Relaxed structures: amorphous SiO2/HfO2 with an oxide layer of 50% Ca and 50% Mo

Each slab has the added oxide between SiO2 below and HfO2 above. Learned potentials melted, quenched and relaxed it. DFT then relaxed only its middle, for up to 12 steps.

A slab (Ca4Hf24Mo4O112Si24), relaxed in r2SCAN:
168
Lattice="10.5 0 0 0 10.5 0 0 0 30" pbc="T T F"
O 1.002 2.716 5.428
O 2.278 7.878 5.45
O 2.104 0.169 5.491
O 9.487 4.816 5.545
O 1.642 5.239 5.557
O 3.65 2.209 5.693
O 10.461 9.365 5.753
Si 2.14 1.703 6.043
Si 0.465 4.179 5.97
Si 1.547 9.244 6.032
O 4.192 6.049 6.135
O 9.032 7.354 6.136
O 7.857 9.764 6.099
O 6.905 5.936 6.193
Si 2.596 6.413 6.155
O 5.622 3.816 6.292
Si 8.516 5.862 6.406
O 6.033 1.217 6.465
Si 4.952 2.414 6.641
Si 9.152 8.893 6.564
Si 5.515 5.344 6.808
Si 6.982 0.121 7.167
O 0.287 3.91 7.56
O 1.738 9.137 7.635
O 2.01 1.713 7.679
O 2.138 6.531 7.71
O 8.753 5.523 7.97
O 6.092 9.52 7.997
O 8.085 0.843 8.151
O 4.447 2.524 8.191
O 9.304 9.105 8.2
O 5.449 5.414 8.444
Si 2.284 7.912 8.532
O 3.814 0.083 8.559
Si 3.244 1.565 8.721
Si 9.769 4.477 8.661
O 3.886 8.082 8.781
Si 4.805 9.402 8.968
Si 8.87 10.327 9.235
O 8.986 3.378 9.53
O 0.212 5.363 9.666
O 10.048 0.471 10.04
Si 5.545 5.162 10.033
O 1.71 7.976 10.058
O 2.9 2.076 10.207
O 7.7 9.754 10.313
O 6.832 4.344 10.62
O 4.148 4.476 10.551
O 5.785 6.638 10.641
O 5.06 9.321 10.55
Si 8.306 3.756 10.953
Si 3.084 3.392 11.147
Si 0.447 5.121 11.24
O 1.575 3.945 11.404
Si 5.155 7.908 11.367
Si 2.067 7.673 11.616
O 9.433 4.68 11.747
O 8.17 2.384 11.805
O 3.68 7.425 11.842
Si 7.406 9.63 11.907
O 1.105 6.407 11.993
Ca 10.168 1 12.116
O 6.295 8.442 12.431
O 6.528 0.436 12.538
O 3.633 2.845 12.559
O 1.826 8.889 12.652
O 8.769 9.537 12.695
Si 7.318 1.787 13.099
O 6.179 2.897 13.378
Si 4.635 2.983 13.81
O 0.567 0.213 13.954
O 10.375 3.091 14.023
Si 1.612 9.552 14.134
O 8.315 1.409 14.241
O 4.501 4.551 14.328
Ca 5.159 9.751 14.378
O 4.785 7.492 14.602
Ca 9.142 9.959 14.841
O 4.263 1.858 14.877
O 2.932 10.027 14.941
O 0.89 8.356 15.068
Mo 5.228 5.961 15.271
O 6.929 5.929 15.573
Mo 0.331 3.074 15.656
O 1.541 4.378 15.8
O 7.072 9.603 15.842
O 1.261 1.615 16.116
Hf 3.204 1.116 16.466
O 6.545 1.686 16.496
O 9.782 6.598 16.61
O 4.467 5.824 16.845
Mo 0.469 7.822 16.808
O 9.548 3.232 16.936
O 4.694 10.24 16.914
O 9.921 9.372 17.005
O 1.963 6.817 17.092
Mo 6.584 0.148 17.196
O 3.6 3.014 17.33
Hf 2.659 4.946 17.455
Ca 7.88 6.085 17.726
O 7.995 0.414 18.396
O 2.793 0.572 18.442
O 1.091 4.245 18.619
O 6.134 8.916 18.586
O 6.206 4.29 18.716
O 0.741 8.323 18.701
O 0.101 1.115 19.009
O 5.546 1.157 18.951
Hf 9.874 3.079 19.034
Hf 4.67 3.062 19.114
O 8.551 7.878 19.101
Hf 9.655 9.679 19.126
Hf 4.311 9.73 19.165
O 8.865 4.849 19.338
O 3.53 4.899 19.296
O 3.496 7.939 19.29
O 8.325 2.55 20.244
Hf 1.78 1.022 20.266
Hf 7.042 8.239 20.307
Hf 7.064 0.999 20.386
O 3.088 2.621 20.376
Hf 7.23 4.446 20.396
Hf 1.897 8.155 20.385
Hf 1.959 4.447 20.47
O 6.415 6.332 20.738
O 8.298 9.905 20.684
O 3.003 9.973 20.727
O 0.558 2.931 20.834
O 1.134 6.293 20.841
O 0.503 9.756 20.809
O 5.849 2.856 20.898
O 5.698 9.834 20.884
O 1.805 1.081 22.533
O 7.052 1.077 22.521
O 1.808 4.579 22.539
O 7.055 4.584 22.523
O 1.805 8.074 22.532
O 7.053 8.076 22.527
O 4.525 1.07 22.721
O 9.78 1.08 22.722
O 4.53 4.573 22.73
O 9.782 4.576 22.727
O 4.529 8.07 22.727
O 9.78 8.078 22.721
Hf 0.398 2.828 23.021
Hf 5.641 2.822 23.005
Hf 0.399 6.327 23.018
Hf 5.647 6.323 23.015
Hf 0.396 9.827 23.012
Hf 5.643 9.822 23.01
Hf 3.061 1.069 24.117
Hf 8.308 1.077 24.106
Hf 3.064 4.57 24.123
Hf 8.308 4.576 24.109
Hf 3.061 8.069 24.118
Hf 8.311 8.077 24.109
O 1.769 2.822 24.496
O 4.213 2.817 24.54
O 7.016 2.829 24.472
O 9.456 2.825 24.542
O 1.769 6.329 24.494
O 4.212 6.319 24.545
O 7.018 6.328 24.488
O 9.458 6.329 24.536
O 1.769 9.826 24.484
O 4.212 9.819 24.543
O 7.017 9.833 24.479
O 9.458 9.827 24.535

A slab (Ca4Hf24Mo4O112Si24), relaxed in r2SCAN:
168
Lattice="10.5 0 0 0 10.5 0 0 0 30" pbc="T T F"
O 3.56 4.599 5.32
O 1.228 3.155 5.523
O 5.62 2.829 5.647
O 6.222 5.467 5.574
O 1.014 5.761 5.673
O 0.452 0.403 5.918
O 6.392 0.08 6.031
Si 5.069 4.354 5.967
Si 2.032 4.522 5.972
O 8.871 6.285 5.988
O 6.923 8.059 6.096
O 0.21 8.219 6.178
Si 7.275 6.494 6.329
Si 0.953 1.858 6.484
Si 10.4 6.647 6.474
Si 6.131 1.59 6.599
Si 7.186 9.444 6.91
Si 10.399 9.663 6.851
O 8.786 9.761 7.021
O 2.431 1.623 7.094
O 7.603 1.926 7.158
O 10.278 2.245 7.538
O 4.848 4.446 7.574
O 2.263 4.556 7.584
O 5.017 1.381 7.752
O 8.531 4.134 7.914
O 7.056 6.276 7.921
Si 8.781 2.547 8.045
O 0.083 6.417 8.085
Si 3.51 1.493 8.286
O 0.661 9.747 8.296
O 6.623 9.384 8.445
Si 3.548 4.322 8.543
Si 7.683 5.137 8.852
Si 0.558 8.038 8.927
O 3.064 0.186 9.095
O 3.448 2.837 9.19
O 8.632 2.045 9.566
O 3.601 5.37 9.739
O 1.99 8.248 9.653
O 6.586 4.398 9.806
O 8.697 5.812 9.926
O 9.91 8.128 10.031
Si 6.63 9.259 10.033
Si 2.287 9.807 10.239
O 5.11 8.936 10.389
O 7.406 7.982 10.615
O 7.219 0.093 10.704
Si 8.792 7.202 10.73
O 1.009 0.142 10.789
Si 8.058 1.444 10.958
Si 3.705 5.353 11.348
Si 6.509 4.038 11.397
O 6.979 2.497 11.591
O 3.057 9.432 11.635
O 4.008 6.882 11.712
Si 4.336 8.451 11.711
O 1.025 2.589 11.766
O 9.329 1.155 11.916
O 4.944 4.351 11.853
Si 0.464 1.085 11.99
O 2.353 4.779 12.012
O 7.489 4.935 12.296
O 9.113 6.948 12.291
O 10.153 4.618 12.598
Si 1.118 3.92 12.688
Si 8.852 5.493 12.986
O 5.305 8.687 12.991
O 0.946 0.581 13.455
O 8.006 9.671 13.79
O 3.478 1.496 13.875
O 3.268 6.13 14.142
Ca 3.893 3.579 14.229
O 1.481 3.663 14.227
Mo 6.516 9.072 14.337
Si 2.343 0.525 14.378
O 8.611 5.619 14.573
O 6.139 4.342 14.778
O 2.697 9.463 14.755
O 5.795 10.207 15.406
O 6.813 7.758 15.571
Mo 2.907 6.427 15.782
O 1.794 0.907 15.937
Ca 0.352 2.713 15.895
O 8.504 3.177 15.923
Mo 7.478 4.589 15.877
O 1.43 7.452 16.177
O 3.058 4.817 16.501
O 4.215 7.369 16.542
Ca 9.341 7.931 16.661
Hf 2.187 9.488 16.704
O 8.224 5.895 17.122
Hf 5.869 8.64 17.293
O 6.324 4.38 17.375
O 7.622 9.639 17.372
O 0.277 9.665 17.419
O 4.214 9.82 17.432
O 0.404 4.524 17.513
Ca 4.298 5.184 18.504
O 5.948 6.947 18.582
O 9.514 1.365 18.844
O 9.972 6.904 18.754
O 2.315 8.975 18.849
O 5.702 1.275 18.941
Hf 7.449 5.173 18.945
Hf 7.618 0.386 18.962
Mo 0.488 5.325 19.033
O 2.133 6.123 18.991
O 2.268 0.994 19.076
O 7.593 3.073 19.335
Hf 0.468 10.348 19.308
O 6.062 9.357 19.392
Hf 4.108 10.426 19.372
O 3.854 3.386 19.703
O 8.934 9.494 19.758
O 9.262 4.726 19.873
O 0.894 3.741 20.063
O 5.939 4.73 20.153
Hf 5.766 2.732 20.376
Hf 9.335 2.663 20.411
Hf 2.369 2.415 20.501
Hf 2.34 7.729 20.463
Hf 5.671 7.655 20.501
Hf 9.488 7.782 20.568
O 7.619 6.85 20.812
O 0.682 8.977 20.785
O 4.018 8.971 20.752
O 4.041 6.502 20.914
O 0.489 1.323 20.979
O 4.111 1.27 21.029
O 7.649 1.309 20.977
O 0.614 6.457 21.01
O 2.335 2.481 22.625
O 5.838 2.484 22.622
O 9.329 2.487 22.626
O 2.351 7.73 22.618
O 5.845 7.733 22.618
O 9.337 7.734 22.625
O 2.344 5.202 22.817
O 5.844 5.205 22.82
O 9.344 5.208 22.828
O 2.34 10.454 22.814
O 5.844 10.458 22.813
O 9.342 10.457 22.816
Hf 0.591 1.07 23.107
Hf 4.092 1.072 23.102
Hf 7.592 1.076 23.105
Hf 0.596 6.318 23.108
Hf 4.095 6.321 23.104
Hf 7.592 6.324 23.11
Hf 2.341 3.734 24.21
Hf 5.84 3.735 24.21
Hf 9.339 3.735 24.215
Hf 2.346 8.983 24.203
Hf 5.845 8.986 24.202
Hf 9.343 8.987 24.208
O 0.585 2.438 24.581
O 4.091 2.441 24.577
O 7.585 2.442 24.583
O 0.595 4.88 24.64
O 4.09 4.884 24.636
O 7.59 4.885 24.64
O 0.601 7.689 24.574
O 4.099 7.691 24.576
O 7.589 7.693 24.582
O 0.593 10.13 24.633
O 4.093 10.133 24.628
O 7.595 10.136 24.63

A slab (Ca4Hf24Mo4O112Si24), relaxed in r2SCAN:
168
Lattice="10.5 0 0 0 10.5 0 0 0 30" pbc="T T F"
O 8.038 7.598 5.474
O 9.515 9.741 5.497
O 1.297 8.131 5.56
O 1.598 0.231 5.724
O 1.614 5.299 5.677
O 8.597 4.931 5.86
O 2.584 2.646 5.974
O 6.602 9.758 5.953
Si 8.099 9.102 6.104
Si 0.568 9.525 6.057
O 4.185 0.449 6.435
Si 8.619 6.443 6.438
Si 1.216 6.733 6.401
O 0.085 3.268 6.472
Si 1.607 3.85 6.482
Si 2.69 1.112 6.557
O 10.165 6.702 6.84
Si 9.147 3.828 6.936
O 7.977 2.748 7.102
Si 5.559 10.349 7.093
O 2.138 6.81 7.736
O 8.351 9.051 7.716
O 0.426 9.484 7.684
O 6.371 1.012 7.84
O 7.773 6.522 7.811
O 2.039 4.202 8
O 2.243 1.185 8.126
O 9.152 0.88 8.302
Si 7.746 1.691 8.297
O 5.19 9.317 8.325
O 9.245 4.48 8.444
Si 9.56 9.828 8.472
Si 2.451 5.575 8.748
Si 8.066 5.465 8.992
O 4.051 5.562 8.994
O 6.657 4.666 9.071
Si 2.297 1.102 9.743
O 7.434 2.217 9.784
Si 5.301 5.002 9.845
Si 4.912 9.729 9.913
O 9.576 9.381 10.049
O 3.631 0.231 10.056
O 1.554 5.755 10.053
O 0.878 0.544 10.32
O 8.606 6.081 10.362
O 2.401 2.503 10.566
O 4.904 3.637 10.636
O 6.249 10.469 10.557
O 4.579 8.43 10.8
O 5.786 6.064 10.949
Si 7.196 1.199 11.012
Si 10.085 10.489 11.139
O 8.722 0.858 11.477
Si 1.554 5.931 11.657
Si 9.05 5.687 11.882
O 2.696 7.015 12.008
Si 2.329 2.916 12.137
Si 5.237 3.19 12.144
O 0.046 6.349 12.129
O 6.447 2.058 12.219
O 9.066 4.147 12.237
O 1.965 4.479 12.272
Si 3.992 7.99 12.272
Si 6.198 6.03 12.508
O 0.094 10.166 12.663
O 3.842 2.663 12.771
O 7.775 6.359 12.77
O 1.236 1.977 12.912
O 5.912 4.437 12.975
O 5.146 7.095 13.118
O 3.678 9.241 13.178
O 7.653 10.216 13.687
Si 0.55 0.785 13.769
Ca 8.204 3.098 13.821
O 9.738 1.295 14.72
O 2.561 6.866 14.713
O 2.101 3.435 14.763
O 1.563 0.17 14.909
O 10.317 6.718 15.136
Ca 3.504 9.247 15.242
O 6.493 5.64 15.252
Mo 8.107 10.262 15.301
O 9.616 9.317 15.566
O 8.824 4.009 15.94
Mo 1.356 6.767 15.899
O 6.982 9.039 15.976
O 7.335 1.407 16.103
O 3.801 4.772 16.079
Mo 2.405 3.168 16.381
O 3.807 2.083 16.483
Mo 5.332 5.531 16.508
Ca 8.513 6.215 16.458
O 1.448 8.437 16.6
O 1.274 5.038 16.736
Hf 0.574 10.382 16.661
O 0.875 2.118 16.782
O 4.839 7.295 16.765
O 4.856 10.253 17.007
Hf 9.297 2.583 17.088
O 5.752 3.712 17.251
Hf 5.712 1.533 17.42
O 9.334 0.448 17.677
Hf 6.011 8.711 17.798
O 6.595 5.891 18.017
O 7.962 8.159 18.327
O 1.706 10.403 18.292
O 2.529 3.599 18.419
O 2.477 6.628 18.539
O 7.809 2.79 18.566
O 6.631 0.065 18.695
O 9.979 6.277 18.71
O 10.216 3.569 18.765
Hf 1.14 5.147 18.803
Hf 6.338 4.262 19.155
O 5.067 2.334 19.377
O 4.92 8.301 19.497
Hf 8.486 10.381 19.653
Hf 8.85 7.365 19.908
O 10.068 8.977 19.946
O 4.672 5.033 19.996
Hf 3.422 3.26 20.128
Hf 3.571 6.987 20.081
Hf 1.21 10.304 20.11
O 10.101 1.162 20.178
Hf 9.022 2.936 20.245
O 7.819 4.817 20.497
Ca 5.097 10.465 20.464
O 2.118 4.974 20.643
O 2.445 1.49 20.652
O 7.61 1.484 20.723
O 2.347 8.605 20.678
O 7.543 8.781 20.719
O 3.644 3.306 22.3
O 8.896 3.306 22.304
O 3.646 6.806 22.297
O 8.898 6.805 22.302
O 3.646 10.306 22.298
O 8.897 10.306 22.302
O 1.116 3.307 22.495
O 6.366 3.304 22.494
O 1.117 6.807 22.494
O 6.37 6.805 22.494
O 1.118 10.306 22.491
O 6.368 10.306 22.495
Hf 2.232 1.557 22.781
Hf 7.484 1.556 22.787
Hf 2.232 5.058 22.781
Hf 7.483 5.054 22.785
Hf 2.233 8.556 22.779
Hf 7.484 8.556 22.784
Hf 4.895 3.304 23.885
Hf 10.146 3.305 23.888
Hf 4.897 6.805 23.881
Hf 10.147 6.806 23.887
Hf 4.896 10.304 23.884
Hf 10.149 10.305 23.885
O 0.794 1.554 24.308
O 3.601 1.558 24.256
O 6.043 1.555 24.311
O 8.853 1.558 24.262
O 0.794 5.056 24.309
O 3.6 5.06 24.255
O 6.041 5.054 24.307
O 8.851 5.057 24.261
O 0.795 8.556 24.307
O 3.602 8.559 24.254
O 6.043 8.554 24.307
O 8.852 8.558 24.259

A slab (Ca4Hf24Mo4O112Si24), relaxed in r2SCAN:
168
Lattice="10.5 0 0 0 10.5 0 0 0 30" pbc="T T F"
O 3.55 8.438 5.438
O 6.117 7.909 5.5
O 0.806 8.001 5.632
O 8.722 7.001 5.671
O 2.307 5.9 5.879
O 5.354 0.035 6.097
O 6.654 5.325 6.14
Si 2.321 7.546 6.06
Si 4.986 8.916 6.125
Si 7.18 6.887 6.23
O 6.625 2.439 6.502
Si 10.06 7.42 6.537
Si 6.469 0.862 7.022
O 7.717 10.283 6.966
O 0.992 3.598 7.073
Si 6.401 3.985 7.083
Si 1.484 5.181 7.128
O 0.138 6.085 7.297
O 9.618 8.591 7.588
O 4.889 4.062 7.652
O 7.299 7.582 7.716
O 2.421 7.739 7.675
O 4.834 8.659 7.731
Si 8.091 9.01 7.953
O 7.447 4.266 8.282
Si 1.266 2.675 8.408
O 2.571 5.163 8.354
O 0.709 1.144 8.52
Si 3.432 8.661 8.525
O 2.777 10.134 8.518
O 6.251 1.048 8.647
O 2.889 2.609 8.599
Si 3.678 4.028 8.719
O 7.737 9.504 9.449
O 0.399 3.564 9.499
Si 1.671 0.291 9.553
Si 7.515 5.239 9.618
Si 7.102 0.435 9.907
O 6.044 5.908 9.927
O 8.544 6.513 9.866
O 3.9 7.789 9.887
O 4.367 3.889 10.115
O 8.363 1.372 10.318
O 1.038 9.587 10.413
O 8.31 4.135 10.554
O 2.062 1.374 10.71
Si 9.943 3.983 10.712
Si 4.952 6.834 10.763
O 6.163 0.324 11.209
Si 9.284 6.646 11.333
O 10.363 5.41 11.356
O 10.035 8.022 11.573
Si 4.344 4.138 11.684
O 4.077 5.757 11.723
Si 9.049 1.547 11.78
O 10.081 2.82 11.841
O 5.651 7.752 11.855
Si 0.278 9.411 11.861
O 9.879 0.23 12.126
O 5.827 3.691 12.146
O 3.829 0.339 12.156
Si 2.738 1.564 12.175
O 3.269 3.105 12.316
O 8.14 6.463 12.516
O 7.864 9.218 12.505
Si 5.374 0.219 12.614
O 7.925 2.033 12.83
O 1.218 9.293 13.186
Si 6.534 2.762 13.258
Mo 7.139 7.927 13.316
O 1.798 1.299 13.441
O 5.561 1.516 13.62
Ca 3.846 8.037 13.616
O 5.65 9.521 13.66
O 0.115 6.079 13.924
Ca 9.219 4.405 14.108
Si 1.658 10.435 14.392
O 6.907 3.706 14.456
O 5.757 6.985 14.495
O 2.752 6.622 14.843
O 7.962 8.065 14.893
O 3.086 9.892 14.884
Mo 1.074 6.545 15.317
O 3.95 3.991 15.397
O 0.587 0.33 15.536
Ca 5.096 0.09 15.782
O 9.072 2.748 15.88
O 1.472 2.774 15.927
O 8.207 5.485 15.891
O 0.565 8.09 15.921
Hf 6.757 6.872 16.214
Hf 7.355 3.669 16.413
O 0.902 5.25 16.55
Mo 3.053 3.19 16.59
O 6.431 1.876 16.832
O 3.803 1.665 16.947
Hf 10.435 1.764 16.865
O 5.932 8.675 16.957
O 5.931 5.128 17.086
Ca 0.558 8.767 18.061
O 10.044 0.399 18.25
O 2.698 4.011 18.265
O 9.844 6.753 18.347
O 10.436 3.345 18.416
O 7.668 3.518 18.548
O 2.467 10.294 18.496
Hf 0.704 5.311 18.632
O 2.037 6.936 18.553
O 7.098 6.97 18.619
O 7.503 10.439 18.692
Hf 6.457 1.701 18.802
Hf 6.253 8.882 18.934
Hf 6.243 5.058 19.093
O 5 0.33 19.378
O 5.208 3.191 19.433
O 4.436 8.542 19.749
O 4.527 5.549 19.958
Mo 3.286 10.359 19.977
Hf 9.1 0.072 20.086
Hf 9.167 3.327 20.146
Hf 3.427 3.661 20.128
Hf 3.151 7.022 20.119
Hf 8.808 7.004 20.054
O 9.912 8.746 20.101
O 9.98 5.201 20.308
O 2.788 1.634 20.43
O 7.577 1.796 20.536
O 10.154 1.702 20.608
O 2.087 5.178 20.57
O 7.461 5.27 20.631
O 7.385 8.623 20.615
O 2.209 8.908 20.627
O 8.642 3.491 22.25
O 3.394 6.983 22.25
O 8.643 6.988 22.249
O 3.397 10.484 22.245
O 8.649 10.486 22.249
O 3.393 3.494 22.251
O 0.863 3.487 22.44
O 6.114 3.488 22.444
O 0.864 6.986 22.441
O 6.115 6.986 22.446
O 0.869 10.487 22.448
O 6.119 10.485 22.438
Hf 1.98 1.738 22.73
Hf 7.232 1.738 22.726
Hf 1.984 5.237 22.732
Hf 7.232 5.237 22.732
Hf 1.984 8.735 22.728
Hf 7.235 8.736 22.731
Hf 4.646 3.487 23.837
Hf 9.895 3.487 23.834
Hf 4.646 6.985 23.837
Hf 9.897 6.986 23.835
Hf 4.648 10.484 23.829
Hf 9.896 10.486 23.837
O 3.349 1.739 24.201
O 8.597 1.74 24.202
O 3.35 5.244 24.21
O 8.601 5.244 24.207
O 3.353 8.737 24.2
O 8.603 8.739 24.207
O 0.539 1.738 24.259
O 5.79 1.734 24.251
O 0.544 5.234 24.258
O 5.794 5.233 24.262
O 0.545 8.734 24.258
O 5.795 8.738 24.258

A slab (Ca4Hf24Mo4O112Si24), relaxed in r2SCAN:
168
Lattice="10.5 0 0 0 10.5 0 0 0 30" pbc="T T F"
O 10.174 3.996 5.364
O 0.719 6.55 5.432
O 10.313 9.225 5.525
O 7.575 3.194 5.666
O 2.319 4.42 5.742
O 6.128 1.006 5.842
O 9.475 1.37 5.755
O 4.923 3.544 6.017
Si 0.816 5 5.996
Si 9.132 2.937 6.072
Si 0.765 8.012 6.136
O 2.261 8.677 6.196
Si 6.217 2.586 6.343
O 4.152 6.164 6.285
Si 10.264 0.127 6.409
O 5.412 8.695 6.419
Si 3.755 4.588 6.515
O 3.888 0.28 6.595
O 1.303 0.606 6.625
Si 5.433 10.312 6.736
Si 2.505 10.096 6.998
Si 4.936 7.294 7.161
O 0.504 5.069 7.594
O 6.242 6.45 7.608
O 9.269 3.171 7.677
O 0.287 7.834 7.68
O 9.679 10.195 7.872
O 6.409 2.52 7.968
O 8.171 8.088 8.03
O 3.454 4.271 8.079
O 6.099 10.469 8.219
Si 9.619 8.668 8.43
Si 9.75 4.507 8.462
O 4.032 7.667 8.465
O 8.523 5.543 8.588
Si 7.463 6.754 8.601
O 2.544 9.824 8.59
Si 6.594 1.3 9.03
Si 3.308 8.714 9.512
Si 3.401 4.38 9.659
O 7.949 1.255 9.898
O 10.264 4.135 9.909
O 9.671 8.535 10.022
O 5.48 1.511 10.156
O 4.779 5.094 10.216
O 7.096 6.75 10.184
O 2.205 5.258 10.299
O 3.317 2.919 10.381
O 2.102 8.078 10.385
O 4.364 9.307 10.596
Si 4.472 2.12 11.214
Si 8.349 1.265 11.499
Si 9.944 3.88 11.457
O 9.617 2.308 11.596
Si 7.663 6.231 11.615
Si 9.356 8.774 11.589
Si 4.946 4.895 11.812
O 8.621 4.877 11.786
Si 2.002 5.304 11.925
O 8.706 10.214 11.863
Si 1.711 8.224 11.962
O 3.89 0.941 12.112
O 5.278 3.311 12.057
O 8.464 7.524 12.186
Si 4.207 9.812 12.183
O 0.804 4.252 12.265
O 0.285 8.88 12.288
O 6.27 5.692 12.387
O 1.544 6.718 12.489
O 3.521 5.122 12.554
O 7.421 1.679 12.72
O 2.807 9.12 12.695
O 5.313 9.457 13.232
Ca 6.981 3.566 13.725
O 9.429 3.113 14.385
Ca 8.698 0.94 14.632
O 4.814 2.896 14.799
O 0.235 5.646 14.8
O 7.883 5.307 15.124
O 10.449 10.02 15.093
Mo 9.542 4.599 15.384
Ca 4.831 9.404 15.409
O 7.095 9.948 15.624
O 2.634 9.322 15.777
O 7.157 2.474 15.902
Mo 5.465 2.649 16.372
Mo 1.03 9.55 16.392
Ca 6.858 6.207 16.95
O 4.797 1.06 16.982
O 8.946 0.568 17.108
O 5.162 4.284 17.119
O 9.815 4.3 17.113
O 5.382 7.933 17.138
O 0.464 8.075 17.222
Mo 7.775 9.722 17.221
O 8.35 8.03 17.25
O 1.028 0.246 17.715
O 6.573 10.101 18.525
O 6.02 2.585 18.87
O 0.734 2.671 18.918
O 8.588 5.981 18.887
O 3.458 6.055 18.938
O 3.517 2.583 19.008
O 8.72 2.599 19.016
O 0.644 5.99 18.982
O 5.965 5.986 18.983
Hf 9.902 7.595 18.96
Hf 4.725 7.694 18.976
O 3.756 9.592 19.005
Hf 10.027 1.026 19.069
O 9.088 9.578 19.108
Hf 4.786 0.929 19.198
Hf 4.78 4.307 19.286
Hf 10.028 4.297 19.256
O 1.019 8.114 20.171
O 6.274 8.037 20.321
O 1.041 0.67 20.429
Hf 2.102 2.583 20.447
Hf 2.1 6.103 20.426
Hf 7.359 2.565 20.48
Hf 7.354 6.08 20.494
Hf 2.343 9.579 20.512
Hf 7.547 9.625 20.511
O 6.236 0.765 20.679
O 0.999 4.323 20.758
O 6.217 4.291 20.755
O 3.547 0.87 20.927
O 8.805 0.88 20.91
O 3.494 4.36 20.913
O 8.748 4.374 20.925
O 8.77 7.742 20.888
O 3.482 7.79 20.937
O 2.376 2.593 22.585
O 7.627 2.595 22.59
O 2.367 6.079 22.588
O 7.617 6.079 22.59
O 2.374 9.583 22.587
O 7.626 9.583 22.588
O 4.901 2.588 22.783
O 10.15 2.585 22.78
O 4.893 6.087 22.789
O 10.144 6.081 22.784
O 4.896 9.584 22.784
O 10.151 9.579 22.776
Hf 3.786 0.837 23.072
Hf 9.037 0.832 23.07
Hf 3.78 4.335 23.075
Hf 9.027 4.332 23.076
Hf 3.78 7.834 23.075
Hf 9.032 7.83 23.073
Hf 1.118 2.584 24.168
Hf 6.369 2.587 24.172
Hf 1.113 6.079 24.172
Hf 6.364 6.085 24.176
Hf 1.117 9.58 24.168
Hf 6.367 9.584 24.17
O 2.408 0.836 24.536
O 7.66 0.837 24.537
O 2.404 4.333 24.546
O 2.405 7.832 24.543
O 7.657 7.832 24.541
O 5.22 0.836 24.598
O 10.469 0.83 24.595
O 5.213 4.335 24.604
O 7.654 4.335 24.551
O 10.463 4.331 24.602
O 5.215 7.839 24.605
O 10.465 7.833 24.6
